Relaxed structures from a DFT study of CH3N adsorbed on N/Ti-terminated TiN(100)

They can include metastable forms and reference structures, such as a clean host or a free molecule. Learned potentials proposed many of the starting structures, and made any amorphous part.

A slab (CH3N49Ti48), relaxed in rev-vdW-DF2 with the first 48 atoms held:
101
Lattice="10.7848 0 0 -4.148 9.9552 0 0 0 22.5" pbc="T T F"
N 0.01 0 6
Ti 2.084 0.415 6
N 4.158 0.83 6
Ti 6.232 1.244 6
N 8.306 1.659 6
Ti -0.405 2.074 6
N 1.669 2.489 6
Ti 3.743 2.904 6
N 5.817 3.318 6
Ti 7.891 3.733 6
N -0.82 4.148 6
Ti 1.254 4.563 6
N 3.328 4.978 6
Ti 5.402 5.392 6
N 7.476 5.807 6
Ti -1.234 6.222 6
N 0.84 6.637 6
Ti 2.914 7.052 6
N 4.988 7.466 6
Ti 7.062 7.881 6
N -1.649 8.296 6
Ti 0.425 8.711 6
N 2.499 9.126 6
Ti 4.573 9.54 6
Ti 0.01 0 8.115
N 2.084 0.415 8.115
Ti 4.158 0.83 8.115
N 6.232 1.244 8.115
Ti 8.306 1.659 8.115
N -0.405 2.074 8.115
Ti 1.669 2.489 8.115
N 3.743 2.904 8.115
Ti 5.817 3.318 8.115
N 7.891 3.733 8.115
Ti -0.82 4.148 8.115
N 1.254 4.563 8.115
Ti 3.328 4.978 8.115
N 5.402 5.392 8.115
Ti 7.476 5.807 8.115
N -1.234 6.222 8.115
Ti 0.84 6.637 8.115
N 2.914 7.052 8.115
Ti 4.988 7.466 8.115
N 7.062 7.881 8.115
Ti -1.649 8.296 8.115
N 0.425 8.711 8.115
Ti 2.499 9.126 8.115
N 4.573 9.54 8.115
N 0.01 0 10.244
Ti 2.035 0.4 10.221
N 4.151 0.828 10.249
Ti 6.243 1.253 10.218
N 8.311 1.656 10.246
Ti -0.4 2.023 10.221
N 1.67 2.49 10.247
Ti 3.751 2.911 10.223
N 5.819 3.317 10.241
Ti 7.888 3.72 10.218
N -0.819 4.141 10.249
Ti 1.258 4.572 10.223
N 3.328 4.978 10.244
Ti 5.399 5.382 10.223
N 7.475 5.814 10.249
Ti -1.231 6.236 10.218
N 0.838 6.638 10.241
Ti 2.905 7.045 10.223
N 4.987 7.465 10.247
Ti 7.056 7.933 10.222
N -1.654 8.299 10.246
Ti 0.414 8.702 10.218
N 2.506 9.127 10.249
Ti 4.622 9.555 10.222
Ti 4.166 0.833 12.232
Ti 8.311 1.655 12.239
Ti 1.667 2.486 12.238
Ti 5.82 3.316 12.237
Ti -0.82 4.157 12.232
Ti 3.328 4.978 12.239
Ti 7.476 5.798 12.233
Ti 0.837 6.639 12.237
Ti 4.99 7.47 12.237
Ti -1.655 8.299 12.239
Ti 2.491 9.122 12.233
N 2.11 0.423 12.346
N -0.408 2.101 12.346
N 7.063 7.854 12.347
N 4.547 9.532 12.347
N 6.235 1.24 12.383
N 3.743 2.9 12.386
N 7.896 3.732 12.383
N 1.251 4.561 12.386
N 5.405 5.394 12.385
N -1.24 6.223 12.383
N 2.914 7.055 12.385
N 0.422 8.715 12.383
Ti 0.013 0.002 12.815
N 0.032 0.016 14.536
C 0.074 0.047 15.954
H 1.106 0.186 16.336
H 10.249 0.875 16.369
H 6.326 9.064 16.402

A slab (CH3N49Ti48), relaxed in rev-vdW-DF2 with the first 48 atoms held:
101
Lattice="10.7848 0 0 -4.148 9.9552 0 0 0 22.5" pbc="T T F"
N 0.01 0 6
Ti 2.084 0.415 6
N 4.158 0.83 6
Ti 6.232 1.244 6
N 8.306 1.659 6
Ti -0.405 2.074 6
N 1.669 2.489 6
Ti 3.743 2.904 6
N 5.817 3.318 6
Ti 7.891 3.733 6
N -0.82 4.148 6
Ti 1.254 4.563 6
N 3.328 4.978 6
Ti 5.402 5.392 6
N 7.476 5.807 6
Ti -1.234 6.222 6
N 0.84 6.637 6
Ti 2.914 7.052 6
N 4.988 7.466 6
Ti 7.062 7.881 6
N -1.649 8.296 6
Ti 0.425 8.711 6
N 2.499 9.126 6
Ti 4.573 9.54 6
Ti 0.01 0 8.115
N 2.084 0.415 8.115
Ti 4.158 0.83 8.115
N 6.232 1.244 8.115
Ti 8.306 1.659 8.115
N -0.405 2.074 8.115
Ti 1.669 2.489 8.115
N 3.743 2.904 8.115
Ti 5.817 3.318 8.115
N 7.891 3.733 8.115
Ti -0.82 4.148 8.115
N 1.254 4.563 8.115
Ti 3.328 4.978 8.115
N 5.402 5.392 8.115
Ti 7.476 5.807 8.115
N -1.234 6.222 8.115
Ti 0.84 6.637 8.115
N 2.914 7.052 8.115
Ti 4.988 7.466 8.115
N 7.062 7.881 8.115
Ti -1.649 8.296 8.115
N 0.425 8.711 8.115
Ti 2.499 9.126 8.115
N 4.573 9.54 8.115
Ti 2.088 0.385 10.217
Ti 6.227 1.272 10.22
N 8.3 1.661 10.239
Ti -0.416 2.057 10.213
N 1.667 2.478 10.237
Ti 3.736 2.946 10.235
N 5.8 3.328 10.25
Ti 7.862 3.725 10.217
N -0.829 4.141 10.237
Ti 1.277 4.597 10.221
Ti 5.367 5.382 10.232
Ti -1.193 6.232 10.235
Ti 2.892 7.019 10.202
N 4.995 7.471 10.236
Ti 7.089 7.887 10.22
N -1.633 8.284 10.25
Ti 0.429 8.674 10.232
N 2.5 9.134 10.236
Ti 4.582 9.553 10.216
N -4.133 9.95 10.239
N 4.157 0.831 10.251
N 3.323 4.983 10.289
N 7.478 5.807 10.251
N 0.847 6.634 10.289
Ti 4.158 0.829 12.236
Ti 8.295 1.66 12.233
Ti 1.653 2.465 12.222
Ti -0.835 4.124 12.221
N 1.173 4.439 12.221
Ti 7.476 5.807 12.236
N 2.98 7.151 12.223
Ti 5.005 7.484 12.218
Ti 2.508 9.148 12.218
Ti -4.133 9.946 12.233
Ti 5.79 3.336 12.252
Ti -1.622 8.277 12.253
N 2.093 0.402 12.385
N 6.218 1.254 12.388
N -0.418 2.054 12.37
N 3.716 2.917 12.406
N 7.876 3.737 12.385
N 5.388 5.409 12.4
N -1.211 6.201 12.406
N 7.076 7.872 12.388
N 0.446 8.704 12.401
N 4.579 9.55 12.378
Ti 3.245 5.047 12.498
Ti 0.936 6.585 12.5
N 2.062 5.776 14.007
H 0.958 4.057 14.641
C 1.514 4.947 15.05
H 2.297 4.539 15.718
H 0.794 5.492 15.691
